Relaxed structures: AlBe on amorphous ZrO2

The learned potential PET-MAD made the oxide and the electrode by melting and quenching. DFT then relaxed the atoms toward forces of 0.1 eV/Å.

A periodic stack of oxide and electrode (Al49Be49O84Zr42), relaxed in r2SCAN:
224
Lattice="10.5 0 0 0 10.5 0 0 0 26.501" pbc="T T T"
O 7.086 5.223 0.098
Zr 1.541 6.07 0.24
O 3.638 7.335 0.151
Zr 9.658 9.387 0.716
Zr 10.372 2.447 0.827
O 3.789 0.352 0.923
Zr 7.131 1.189 1.013
O 0.851 4.313 1.057
O 8.417 7.652 1.072
O 0.633 7.819 1.082
O 0.566 0.413 1.161
O 5.547 2.74 1.193
O 8.332 2.889 1.49
O 5.567 8.479 1.546
O 8.056 9.995 1.811
O 2.903 2.591 1.917
O 5.226 5.603 1.869
Zr 7.101 4.51 2.035
O 2.424 6.072 2.168
Zr 2.255 0.218 2.299
O 2.84 8.814 2.276
Zr 4.168 7.282 2.642
Zr 7.33 8.176 2.696
O 6.198 0.942 2.926
O 0.231 2.561 2.876
Zr 1.679 4.133 3.048
O 7.855 6.073 3.032
Zr 1.112 7.674 3.09
Zr 4.64 2.473 3.19
O 9.505 8.043 3.423
O 6.257 3.73 3.696
O 0.423 5.737 3.665
O 0.908 9.725 3.683
O 3.261 0.949 3.895
O 3.489 3.998 4.046
O 5.719 7.46 3.953
O 8.842 0.764 4.071
O 2.802 7.392 4.388
Zr 9.234 6.171 4.627
O 8.833 4.188 4.749
Zr 6.87 0.616 4.792
Zr 9.902 2.466 4.824
O 7.688 9.05 4.78
Zr 9.812 9.653 4.934
O 1.199 3.457 5.007
O 5.242 1.915 5.213
O 5.35 9.78 5.431
O 0.169 7.705 5.629
Zr 6.641 3.982 5.704
Zr 3.743 0.434 5.779
O 7.284 6.029 5.815
O 7.748 2.169 5.903
Zr 6.184 7.895 5.912
O 10.484 0.839 5.98
Zr 2.967 3.898 6.116
O 4.876 4.475 6.293
Zr 2.342 7.545 6.323
O 2.292 9.632 6.469
O 1.934 5.576 6.697
O 4.369 7.38 6.673
O 2.879 1.98 6.788
Be 10.063 7.568 7.122
Be 7.871 2.034 7.443
Be 9.987 0.846 7.46
Al 8.259 5.966 7.501
Al 0.736 5.484 8.065
Al 1.483 9.931 8.086
Al 9.962 3.243 8.217
Be 7.834 0.035 8.383
Be 9.697 9.4 8.443
Al 5.358 10.326 8.377
Al 3.267 1.617 8.535
Al 4.603 7.758 8.473
Al 7.435 8.167 8.646
Be 7.629 3.926 8.664
Al 3.375 4.274 9.171
Al 5.943 5.54 9.195
Al 5.651 2.531 9.302
Al 0.633 1.415 9.748
Al 10.137 7.408 9.69
Al 2.342 8.076 9.75
Al 8.224 1.867 9.97
Be 1.016 3.885 10.132
Be 1.835 5.892 10.203
Be 6.581 0.289 10.278
Be 8.117 5.925 10.26
Be 0.407 9.607 10.415
Be 2.485 10.427 10.372
Be 9.201 3.902 10.529
Be 4.061 6.356 10.555
Be 4.542 0.414 10.736
Al 8.559 9.645 10.732
Be 7.028 4.014 10.792
Be 3.402 2.334 11.042
Be 4.888 4.064 11.154
Be 3.695 8.988 11.498
Be 2.791 4.482 11.553
Be 6.265 5.944 11.609
Al 0.072 5.528 11.67
Al 5.96 1.873 12.018
Be 2.66 7.031 11.974
Be 1.592 9.138 12.076
Be 8.249 5.01 12.222
Al 6.029 9.478 12.168
Al 8.603 7.394 12.314
Al 1.147 2.724 12.417
Al 10.306 0.322 12.457
Be 4.357 5.508 12.524
Al 8.601 2.6 12.641
Be 4.764 7.487 12.567
Al 2.88 0.545 12.74
Be 6.248 4.159 12.879
Al 3.888 3.232 13.395
Al 0.665 7.366 13.53
Be 3 8.606 13.513
Al 2.29 5.228 13.883
Al 7.598 0.39 14.065
Al 10.161 4.387 14.067
Be 9.282 8.898 14.126
Be 1.063 9.738 14.244
Be 7.71 4.887 14.312
Al 5.412 5.887 14.545
Al 5.337 8.652 14.747
Al 4.517 0.902 14.782
Al 1.501 1.748 15.071
Al 6.243 2.931 15.085
Al 7.717 7.202 15.123
Al 8.874 2.412 15.498
Al 2.738 7.364 15.494
Al 9.752 10.424 15.875
Be 3.501 3.073 16.067
Al 10.348 7.788 16.058
Be 3.724 5.297 16.161
Al 1.323 4.666 16.304
Al 8.971 5.044 16.342
Al 1.79 9.637 16.563
Be 4.614 9.992 16.672
Be 3.075 1.103 16.946
Be 5.164 1.708 16.976
Be 5.119 3.987 17.248
Al 6.158 7.978 17.328
Be 1.844 2.741 17.545
Be 6.799 5.516 17.51
Be 8.431 7.007 17.545
Be 2.448 6.422 17.743
Be 0.052 6.127 17.809
Al 7.204 3.006 17.942
Be 3.119 4.36 17.89
Al 10.019 3.126 18.011
Be 10.326 9.332 18.14
Al 6.29 0.07 18.258
Al 3.616 8.558 18.311
Be 4.73 5.87 18.368
Al 1.152 0.838 18.595
Be 3.717 2.446 18.564
Be 8.767 5.192 18.738
Be 8.065 8.84 18.737
Al 8.867 0.705 18.771
Be 1.203 7.706 18.865
O 6.829 3.284 19.712
O 5.697 0.022 19.949
O 4.887 5.63 19.957
Zr 6.858 6.569 20.138
O 3.857 2.154 20.194
O 7.668 8.408 20.202
O 1.699 0.621 20.321
O 8.582 5.257 20.314
O 1.23 7.376 20.445
O 8.299 1.161 20.507
Zr 0.329 5.437 20.477
O 2.236 4.843 20.647
Zr 3.421 7.02 20.615
Zr 5.16 3.728 20.764
Zr 3.869 0.071 20.949
O 0.082 3.305 20.924
Zr 0.765 9.337 20.922
Zr 8.481 3.095 20.965
O 5.327 7.832 21.288
Zr 2.046 2.866 21.421
Zr 7.168 10.036 21.356
O 9.41 9.701 21.485
O 2.827 8.937 21.772
O 6.4 5.4 21.973
O 6.43 2.768 22.261
O 3.842 3.681 22.267
O 10.41 5.913 22.347
O 5.343 0.096 22.408
O 2.649 1.168 22.575
O 3.525 6.433 22.697
O 7.446 8.404 22.939
O 8.866 3.397 23.027
O 0.619 8.584 22.982
Zr 5.723 7.303 23.222
O 7.809 0.447 23.36
O 1.496 3.685 23.36
Zr 9.269 9.303 23.461
Zr 6.778 4.197 23.711
Zr 2.418 7.946 23.688
Zr 3.266 4.628 23.938
O 10.447 0.514 23.99
Zr 10.276 4.897 24.006
Zr 5.75 1.202 24.07
O 8.177 5.621 24.094
O 4.377 8.523 24.157
O 5.26 5.493 24.318
Zr 1.969 0.686 24.413
Zr 8.976 1.853 24.465
O 4.688 2.989 24.614
O 1.852 6.133 24.626
O 4.001 0.648 24.995
O 7.133 2.543 24.989
O 2.19 9.335 25.192
O 9.995 3.273 25.436
O 9.221 8.665 25.386
O 6.255 7.526 25.5
O 10.142 5.995 25.764
Zr 8.214 6.8 25.8
O 1.858 2.037 25.883
O 6.2 0.164 25.964
O 3.402 4.62 26.129
Zr 4.508 9.281 26.204
O 8.972 0.927 26.374
Zr 5.091 5.95 26.379
Zr 3.784 2.351 26.479

A periodic stack of oxide and electrode (Al49Be49O84Zr42), relaxed in r2SCAN:
224
Lattice="10.5 0 0 0 10.5 0 0 0 26.6143" pbc="T T T"
Zr 4.046 0.35 0.09
Zr 7.28 1.126 0.127
O 5.766 7.494 0.066
Zr 2.105 3.652 0.415
O 2.998 1.86 0.817
Zr 6.959 6.01 0.788
Zr 9.299 3.373 0.976
O 3.247 6.965 1.05
O 0.473 2.25 1.185
Zr 9.26 8.935 1.252
O 5.458 1.219 1.429
O 0.466 4.748 1.384
Zr 2.005 8.607 1.383
O 7.537 2.598 1.596
O 0.181 7.258 1.676
O 8.638 0.329 1.947
O 8.456 5.111 2.046
O 3.506 9.99 2.012
O 3.34 4.086 2.057
O 0.508 9.776 2.167
O 5.808 5.419 2.371
O 7.907 7.992 2.375
Zr 4.05 2.214 2.63
Zr 0.27 1.135 2.879
Zr 3.704 6.05 2.87
Zr 10.344 5.78 3.096
Zr 7.382 1.242 3.323
O 2.531 8.06 3.349
O 2.13 1.727 3.415
O 6.176 10.041 3.424
O 9.321 2.424 3.456
O 5.821 2.881 3.607
O 5.01 7.492 3.615
Zr 7.057 4.606 3.774
O 1.721 5.721 3.835
Zr 4.252 9.392 3.889
Zr 7.344 8.478 4.239
O 10.021 7.415 4.359
O 4.269 1.122 4.548
O 9.162 4.735 4.518
O 4.071 5.038 4.617
O 8.47 10.136 4.565
O 7.306 6.446 4.785
O 0.263 0.797 5.078
Zr 1.471 7.809 5.127
O 7.504 2.023 5.26
O 2.81 9.682 5.426
Zr 2.261 1.398 5.508
O 1.038 3.259 5.524
Zr 9.563 2.812 5.626
O 5.674 8.641 5.596
Zr 5.296 6.404 5.707
Zr 5.523 2.382 5.841
O 6.345 4.35 5.822
Zr 2.416 4.848 5.862
O 3.19 7.037 5.954
Zr 9.206 6.25 6.092
O 3.447 2.976 6.193
O 0.746 6.128 6.196
Zr 9.426 10.071 6.34
O 8.355 8.2 6.413
O 0.561 8.905 6.623
Be 3.248 9.858 6.933
O 9.205 4.317 6.993
O 9.352 1.432 7.203
Be 6.149 4.585 7.341
Al 5.613 8.982 7.316
Be 3.505 7.183 7.509
Be 3.383 2.761 7.769
Be 4.141 5.131 8.115
Al 4.923 0.747 8.296
Be 5.768 6.562 8.317
Al 7.938 7.731 8.28
Al 1.297 8.884 8.346
Be 2.353 0.63 8.355
Be 8.994 1.039 8.659
Al 9.732 4.663 8.683
Be 5.266 3.143 8.772
Al 1.837 5.618 8.83
Al 1.2 2.704 8.905
Be 10.199 6.959 8.921
Be 3.685 9.133 8.856
Be 7.337 10.014 8.912
Be 5.909 8.472 9.517
Al 7.188 4.348 9.55
Be 3.279 3.822 9.701
Al 9.613 9.291 9.792
Be 0.728 0.51 9.907
Al 6.929 1.623 9.997
Al 4.104 6.968 10.073
Be 6.658 6.672 10.437
Al 3.083 1.55 10.462
Al 9.486 2.611 10.465
Be 8.916 6.877 10.64
Be 7.592 8.607 10.711
Al 0.909 7.103 11.021
Be 2.807 5.312 11.145
Be 1.602 3.518 11.238
Al 4.99 3.656 11.298
Al 3.124 9.482 11.453
Be 0.706 9.507 11.835
Al 7.7 0.197 12.121
Al 5.108 0.918 12.126
Al 7.485 4.769 12.102
Al 5.63 8.553 12.051
Be 9.225 8.616 12.084
Be 7.656 7.134 12.27
Al 1.013 1.326 12.385
Be 1.409 5.313 12.738
Al 10.009 3.557 12.83
Al 3.506 6.9 12.818
Al 9.714 6.247 13.027
Be 9.738 10.308 13.194
Al 2.869 3.437 13.348
Al 5.592 3.563 13.897
Al 6.063 6.541 13.894
Be 0.102 8.53 13.909
Be 8.903 1.554 14.132
Be 2.304 9.029 14.083
Al 3.33 0.859 14.157
Al 8.155 8.606 14.262
Be 1.612 6.911 14.389
Al 6.333 0.767 14.547
Al 4.739 9.04 14.624
Al 8.571 4.524 14.94
Al 0.957 4.575 15.089
Al 0.153 0.116 15.344
Al 3.744 5.537 15.293
Be 6.187 5.091 15.717
Al 9.833 6.846 15.661
Be 1.123 8.454 15.885
Be 8.222 0.565 16.046
Be 3.217 7.891 16.034
Al 1.93 2.289 16.117
Be 7.441 6.964 16.079
Al 7.053 2.778 16.195
Be 6.738 9.188 16.155
Be 2.59 10.06 16.192
Al 9.762 2.497 16.341
Be 5.342 7.414 16.438
Be 1.704 6.447 16.527
Al 4.366 1.329 16.607
Be 4.741 3.996 17.035
Be 6.473 0.583 17.285
Be 2.535 4.535 17.326
Be 10.353 7.847 17.729
Al 4.645 9.419 17.843
Be 8.697 6.32 17.883
Be 3.675 6.621 17.867
Al 8.652 9.656 17.938
Al 6.327 5.543 18.042
Be 8.156 1.576 18.061
Be 6.92 7.847 18.056
Al 2.021 8.481 18.143
Al 0.382 5.429 18.2
Be 3.346 2.786 18.283
Be 0.92 2.9 18.351
Al 2.171 0.715 18.495
Al 5.896 2.533 18.698
Al 8.86 3.741 18.691
Be 4.123 4.725 19.029
O 7.507 8.815 19.134
Al 10.101 0.951 19.354
O 4.704 9.622 19.634
O 1.084 5.587 19.823
Zr 10.315 8.361 20.213
O 6.051 2.849 20.44
O 8.687 3.906 20.489
O 3.961 4.79 20.616
Zr 2.761 6.478 20.598
Zr 6.404 9.386 20.786
O 10.104 10.386 20.867
O 1.675 8.257 21.036
O 9.646 6.646 21.152
Zr 3.146 9.75 21.223
O 7.534 0.381 21.284
Zr 4.173 2.905 21.314
Zr 0.066 4.53 21.288
O 4.238 7.623 21.522
O 2.883 1.339 21.555
O 7.102 7.756 21.788
Zr 7.358 3.389 21.929
O 1.693 5.529 22.236
O 4.944 10.159 22.153
O 0.609 2.971 22.444
Zr 9.007 0.185 22.676
O 6.256 4.846 22.777
O 5.61 2.347 22.861
Zr 5.592 6.866 22.862
O 9.153 4.678 22.984
Zr 8.942 6.804 23.005
O 8.382 2.145 23.133
O 3.347 3.45 23.148
O 9.778 8.768 23.08
O 2.099 9.974 23.096
Zr 1.997 1.583 23.437
O 7.374 10.005 23.826
Zr 5.567 0.536 23.854
O 0.071 0.937 23.962
Zr 2.361 5.046 24.066
O 7.321 6.928 24.167
O 2.454 7.35 24.18
Zr 9.806 3.055 24.327
O 4.344 5.782 24.265
O 5.147 8.316 24.282
Zr 1.01 8.672 24.264
O 10.482 6.708 24.355
O 3.676 0.986 24.699
Zr 5.309 3.802 24.653
O 1.309 3.207 24.937
O 6.224 2.088 25.288
Zr 7.04 8.531 25.376
Zr 3.903 7.333 25.674
O 3.708 3.853 25.772
O 9.503 4.549 25.858
O 5.81 10.215 25.907
O 8.89 2.122 25.976
O 6.479 4.753 26.021
O 1.857 5.604 25.996
O 2.992 9.142 26.184
O 0.492 8.541 26.27
O 8.31 9.829 26.31
Zr 10.446 6.292 26.38
O 8.502 7.249 26.551

A periodic stack of oxide and electrode (Al49Be49O84Zr42), relaxed in r2SCAN:
224
Lattice="10.5 0 0 0 10.5 0 0 0 26.7701" pbc="T T T"
O 5.374 2.487 0.001
Zr 3.789 3.942 0.144
Zr 7.294 9.394 0.082
Zr 7.595 2.196 0.314
O 1.429 8.012 0.284
O 9.402 3.248 0.357
O 0.652 0.945 0.843
O 9.192 8.549 0.822
O 8.52 0.447 0.941
O 7.503 5.948 1.122
O 10.266 5.848 1.389
O 3.23 10.33 1.395
O 5.869 0.422 1.54
O 3.541 5.391 1.561
Zr 5.41 6.505 1.564
O 4.102 8.03 1.707
O 1.235 3.427 1.751
O 6.701 8.344 1.843
Zr 2.23 1.588 2.125
O 7.28 2.978 2.148
O 3.869 2.958 2.171
Zr 1.966 8.58 2.165
Zr 9.614 3.888 2.332
Zr 8.807 7.102 2.285
Zr 9.866 10.449 2.405
Zr 5.025 9.437 2.828
Zr 5.613 2.231 3.106
Zr 2.284 4.721 3.052
O 10.485 8.444 3.122
O 1.438 10.477 3.148
O 9.908 2.011 3.229
O 2.006 6.698 3.197
O 8.581 5.207 3.393
O 5.702 6.222 3.477
O 4.265 0.704 3.708
O 3.264 8.836 4.018
O 0.35 4.356 4.09
O 8.825 10.103 4.242
O 2.224 2.302 4.264
O 8.475 7.401 4.517
O 6.912 1.549 4.608
O 6.11 9.105 4.595
O 5.176 3.386 4.686
O 2.967 4.982 4.932
Zr 2.573 0.105 4.968
Zr 0.236 2.397 5.106
Zr 6.381 7.047 5.136
Zr 2.558 7.09 5.157
Zr 10.186 8.803 5.239
Zr 9.399 5.553 5.283
O 0.448 6.856 5.425
O 0.529 0.465 5.516
Zr 7.402 10.326 5.622
O 4.461 7.103 5.807
O 7.228 5.264 5.868
Zr 6.849 3.113 6.036
Zr 3.472 3.273 5.997
O 9.069 3.367 5.996
O 1.786 8.921 6.083
O 3.425 1.174 6.496
O 1.462 3.209 6.604
O 8.837 9.185 6.721
O 7.371 1.297 7.108
O 5.165 3.226 7.184
Be 7.628 5.848 7.345
Be 4.309 7.234 7.316
Be 9.103 3.8 7.544
Be 8.368 7.917 7.542
Al 2.004 8.95 7.938
Be 6.312 7.663 8.012
Al 2.13 6.285 8.202
Al 3.246 0.799 8.296
Al 1.247 3.655 8.324
Al 9.816 5.89 8.456
Be 5.061 2.875 8.659
Al 7.966 1.518 8.806
Al 4.543 8.976 9.005
Al 7.393 4.303 9.19
Al 9.947 9.869 9.154
Al 5.124 6.178 9.383
Be 7.692 6.756 9.454
Be 0.687 7.747 9.499
Be 9.772 3.333 9.589
Be 3.105 4.706 9.589
Al 7.27 9.193 9.693
Be 3.309 2.62 9.841
Al 0.961 1.405 9.887
Al 5.195 0.764 10.133
Be 4.986 4.066 10.38
Be 2.578 6.847 10.493
Be 6.575 2.627 10.609
Be 9.267 7.896 10.607
Al 0.942 4.671 10.907
Be 3.548 9.671 11.175
Al 8.811 5.385 11.295
Al 9.062 1.669 11.392
Be 4.408 7.747 11.391
Be 2.863 1.36 11.494
Be 3.091 3.787 11.51
Be 4.362 5.684 11.535
Be 0.617 7.046 11.626
Al 0.461 9.584 11.641
Be 4.742 2.512 11.747
Be 5.767 9.414 11.705
Al 6.76 7.161 11.797
Be 2.426 8.168 12.238
Al 8.152 9.687 12.278
Al 6.289 4.412 12.45
Be 4.544 0.519 12.453
Be 2.361 5.828 12.463
Al 6.746 1.683 12.82
Be 4.151 9.013 13.049
Be 2.457 10.328 12.993
Al 0.699 1.523 13.087
Be 1.801 3.807 13.132
Al 9.041 7.366 13.225
Be 3.895 4.471 13.287
Al 0.011 5.23 13.533
Al 8.759 3.236 13.559
Al 3.471 2.155 13.827
Al 4.375 6.759 13.78
Al 1.097 7.646 14.18
Al 5.995 10.033 14.217
Al 9.847 9.61 14.491
Be 2.318 5.4 14.674
Al 1.05 3.163 15.245
Al 7.734 5.425 15.213
Al 5.075 4.525 15.323
Al 3.501 8.946 15.315
Al 1.793 0.532 15.493
Al 6.947 2.498 15.509
Al 7.723 8.125 15.495
Al 9.378 1.339 15.799
Be 9.257 3.748 15.862
Be 5.683 6.799 15.859
Al 4.542 1.171 16.133
Be 2.215 7.078 16.132
Be 5.718 8.912 16.31
Be 7.001 0.151 16.459
Be 0.694 8.667 16.618
Be 9.01 9.631 16.718
Al 2.809 4.917 16.96
Be 0.213 0.115 17.536
Be 9.064 5.445 17.536
Al 2.24 2.156 17.629
Al 4.103 7.723 17.64
Be 4.583 3.282 17.659
Al 0.318 3.935 17.736
Be 4.977 5.462 17.675
Be 7.163 8.983 17.893
Be 5.24 10.123 17.946
Be 6.275 1.814 17.973
Al 8.384 3.089 18.021
Al 0.875 6.498 17.976
Al 6.977 6.548 17.957
Al 2.285 9.925 18.28
Al 9.223 7.951 18.373
Al 8.48 0.465 18.564
Be 6.317 4.114 18.827
Be 4.287 1.355 18.895
Be 10.46 1.913 18.96
Be 6.445 10.357 19.616
O 1.419 6.505 19.738
Zr 3.43 6.165 19.931
O 1.961 9.8 20.125
O 3.345 4.225 20.182
O 9.645 8.216 20.151
O 6.38 4.069 20.374
O 4.207 1.279 20.465
O 0.127 1.85 20.483
Zr 4.035 9.622 20.465
Zr 0.097 10.224 20.814
O 6.112 9.721 20.983
Zr 4.601 3.132 21.158
O 6.682 6.596 21.243
O 4.135 7.643 21.175
Zr 7.732 8.489 21.194
O 9.388 4.553 21.253
Zr 0.141 6.421 21.349
Zr 7.501 4.797 21.905
Zr 0.081 3.002 22.136
O 1.121 7.969 22.202
O 1.13 4.86 22.319
O 8.973 9.844 22.275
O 8.954 6.961 22.386
O 0.747 0.751 22.546
O 4.003 5.315 22.534
O 3.229 2.675 22.636
O 6.078 3.484 22.734
O 3.496 10.038 22.669
Zr 5.286 6.785 22.814
O 8.91 2.54 23.026
O 6.545 0.871 23.237
O 6.788 8.489 23.21
Zr 2.396 1.084 23.589
Zr 8.544 0.697 23.814
Zr 2.569 4.523 23.824
O 6.927 5.808 23.8
Zr 5.28 9.818 23.847
Zr 2.112 8.289 23.872
O 4.208 7.983 24.003
O 1.214 2.846 24.154
Zr 8.619 7.648 24.282
Zr 5.807 2.534 24.457
O 2.102 6.397 24.59
O 4.308 1.029 24.677
O 4.154 3.799 24.872
O 0.162 8.018 24.853
O 1.91 10.033 25.004
O 8.69 9.525 25.164
O 10.019 1.153 25.287
O 9.305 5.924 25.35
O 7.338 3.501 25.432
O 7.054 0.898 25.602
O 7.201 7.572 25.795
Zr 7.289 5.484 25.922
O 5.342 9.499 25.927
O 1.733 4.486 26.103
Zr 0.628 6.333 26.219
Zr 0.663 2.564 26.268
Zr 0.114 9.73 26.287
O 5.359 5.333 26.61
Zr 4.418 0.628 26.74
O 2.739 2.042 26.713

A periodic stack of oxide and electrode (Al49Be49O84Zr42), relaxed in r2SCAN:
224
Lattice="10.5 0 0 0 10.5 0 0 0 26.6581" pbc="T T T"
Zr 7.607 5.013 0.145
Zr 6.992 8.4 0.078
Zr 6.516 1.484 0.229
O 8.42 2.809 0.178
O 5.853 3.624 0.164
O 7.872 10.245 0.327
Zr 3.755 9.761 0.381
Zr 4.219 5.077 0.518
O 2.444 5.908 0.858
O 10.217 1.067 1.023
O 2.446 0.677 1.207
O 8.116 6.986 1.151
O 0.306 3.572 1.276
O 10.282 8.826 1.382
O 4.963 0.821 1.543
O 3.252 3.599 1.579
O 5.501 8.748 1.651
O 0.086 6.258 1.835
O 2.828 8.77 1.994
O 7.834 4.366 2.093
O 7.293 1.515 2.228
Zr 9.079 2.521 2.204
O 5.079 5.97 2.165
Zr 1.542 4.832 2.295
Zr 0.974 10.262 2.389
Zr 3.579 1.897 2.704
Zr 9.272 7.465 2.908
Zr 4.121 7.682 3.106
Zr 6.359 10.288 3.075
O 8.123 9.204 3.273
Zr 6.43 4.969 3.391
O 10.009 1.005 3.486
O 2.098 0.923 3.748
O 5.024 3.438 3.711
O 10.013 3.596 3.74
O 2.638 6.176 3.67
O 2.248 3.517 4.001
O 7.681 6.511 3.964
O 0.186 8.838 4.006
O 4.83 0.86 4.114
O 5.539 8.705 4.328
O 10.292 6.287 4.491
O 3.002 8.592 4.687
O 7.386 0.75 4.775
Zr 0.739 2.202 4.762
O 7.428 3.744 4.799
O 5.164 5.997 4.877
Zr 9.084 10.11 4.978
Zr 3.56 4.705 5.104
Zr 6.029 2.252 5.227
Zr 1.402 7.462 5.204
Zr 9.183 4.795 5.314
Zr 6.593 7.357 5.744
O 0.104 0.63 5.896
O 7.977 8.791 6.131
Zr 4.028 9.705 6.087
O 4.317 3.21 6.213
O 10.406 3.474 6.228
O 2.339 5.787 6.283
O 7.897 5.921 6.42
O 5.223 0.898 6.657
O 5.275 8.362 6.944
Be 3.998 1.961 7.113
Be 10.473 0.358 7.407
Be 8.539 9.138 7.544
Be 0.192 2.939 7.635
Al 0.357 8.292 7.688
Be 7.731 5.492 7.878
Be 2.022 1.567 8.041
Al 2.166 6.111 8.045
Be 5.71 0.882 8.152
Be 2.646 8.62 8.248
Al 8.303 1.248 8.269
Be 4.89 8.639 8.439
Al 6.546 3.381 8.49
Be 3.499 0.118 8.777
Al 5.774 5.944 9.137
Be 1.343 10.131 9.052
Be 0.178 1.488 9.217
Al 8.991 7.154 9.25
Al 9.278 4.145 9.261
Be 9.672 9.873 9.315
Be 4.098 2.249 9.358
Al 1.599 3.692 9.392
Be 3.687 4.875 9.454
Be 3.639 7.126 9.617
Al 7.166 9.532 9.59
Al 1.25 7.91 10.189
Be 2.195 1.391 10.308
Be 5.27 3.993 10.515
Al 6.119 1.645 10.597
Be 5.505 7.793 10.594
Be 7.386 3.659 10.843
Al 8.829 1.218 10.876
Be 2.224 5.672 10.852
Be 4.042 0.505 11.08
Al 10.391 5.786 11.339
Be 4.323 5.955 11.262
Al 0.773 10.288 11.439
Be 3.767 2.642 11.475
Be 6.413 5.758 11.545
Al 7.936 7.677 11.581
Be 9.369 3.548 11.659
Al 3.501 8.614 11.789
Al 6.071 9.783 12.009
Al 1.234 3.282 12.16
Be 2.526 1.19 12.444
Be 7.848 4.615 12.747
Be 5.487 7.5 12.811
Al 9.089 10.036 12.912
Al 7.593 2.239 12.982
Al 5.385 4.103 12.984
Al 2.703 5.467 13.206
Al 4.913 1.341 13.314
Be 7.143 6.371 13.482
Al 9.674 6.915 13.624
Be 3.266 3.047 13.662
Al 1.342 8.852 13.69
Be 7.357 8.467 13.902
Al 9.652 3.752 14.078
Be 3.626 7.524 14.124
Al 4.982 9.474 14.575
Al 2.481 0.822 14.758
Al 7.284 0.503 14.962
Al 10.019 1.267 15.032
Be 5.774 7.074 15.007
Al 1.506 3.795 15.155
Al 7.187 4.527 15.236
Be 7.966 6.893 15.414
Al 9.395 8.885 15.434
Al 4.306 4.838 15.5
Be 2.954 8.886 15.607
Al 2.072 6.582 15.831
Be 6.931 8.749 16.04
Al 9.978 5.64 16.096
Al 5.512 2.408 16.282
Al 1.054 9.963 16.536
Be 8.094 2.32 16.677
Be 5.737 0.069 16.757
Be 4.844 8.52 16.864
Be 3.547 10.467 16.864
Al 2.167 2.025 17.144
Be 0.399 7.71 17.241
Al 5.962 6.172 17.286
Al 8.025 10.268 17.533
Be 6.886 3.822 17.848
Al 1.575 4.633 17.755
Al 8.594 7.485 17.832
Al 9.976 1.35 17.901
Be 3.577 5.884 17.867
Al 2.622 8.265 18.004
Al 9.312 3.967 18.266
Be 10.246 9.238 18.594
Be 6.825 1.701 18.67
Al 4.524 3.811 18.755
Be 7.626 5.587 18.931
Be 4.589 7.409 18.907
Al 5.55 9.683 18.904
Al 3.895 1.091 18.981
Be 0.796 2.793 19.028
O 0.022 9.593 20.106
O 7.263 1.694 20.198
O 6.566 9.252 20.337
O 2.77 0.669 20.375
O 7.259 5.671 20.434
O 4.925 7.505 20.444
Zr 8.291 10.344 20.365
O 1.254 2.701 20.484
O 10.412 6.235 20.642
O 4.769 4.138 20.673
Zr 6.934 3.64 20.778
O 2.434 7.64 21
Zr 0.877 0.747 21.235
Zr 0.175 4.398 21.156
Zr 3.675 9.4 21.247
Zr 3.798 6.032 21.325
Zr 6.883 7.348 21.328
Zr 0.42 7.981 21.357
Zr 3.304 2.604 21.493
O 8.688 8.57 21.545
O 2.296 4.645 21.705
O 9.423 0.976 21.755
O 8.743 3.868 21.932
O 1.81 9.658 22.34
O 5.518 6.176 22.528
O 4.2 0.901 22.609
O 1.663 1.927 22.737
O 6.462 2.881 22.665
O 7.131 10.346 22.837
O 4.59 8.78 23.008
O 8.023 6.728 23.076
O 0.29 4.997 23.177
Zr 8.207 1.707 23.268
O 3.148 6.679 23.31
O 3.684 3.401 23.392
O 0.095 8.115 23.353
Zr 8.55 8.768 23.652
Zr 8.842 5.023 23.767
Zr 2.174 4.959 23.964
Zr 5.402 10.419 24.007
O 9.354 2.958 24.336
Zr 2.128 8.41 24.277
O 9.118 0.075 24.421
Zr 5.074 6.963 24.432
Zr 2.572 1.653 24.524
Zr 5.477 3.371 24.465
O 6.624 8.436 24.62
O 6.795 1.62 24.823
O 7.106 4.622 24.759
O 3.121 10.208 24.951
O 4.213 5.09 25.109
O 1.408 6.504 25.127
O 1.75 3.486 25.328
O 0.79 1.085 25.397
O 4.424 1.894 25.413
O 3.799 7.955 25.661
O 9.021 8.188 25.671
O 9.434 5.361 25.825
O 1.067 8.881 25.934
Zr 10.452 2.781 26.078
O 5.558 10.131 26.08
Zr 9.902 10.13 26.249
O 6.059 6.456 26.315
Zr 0.128 7.05 26.591
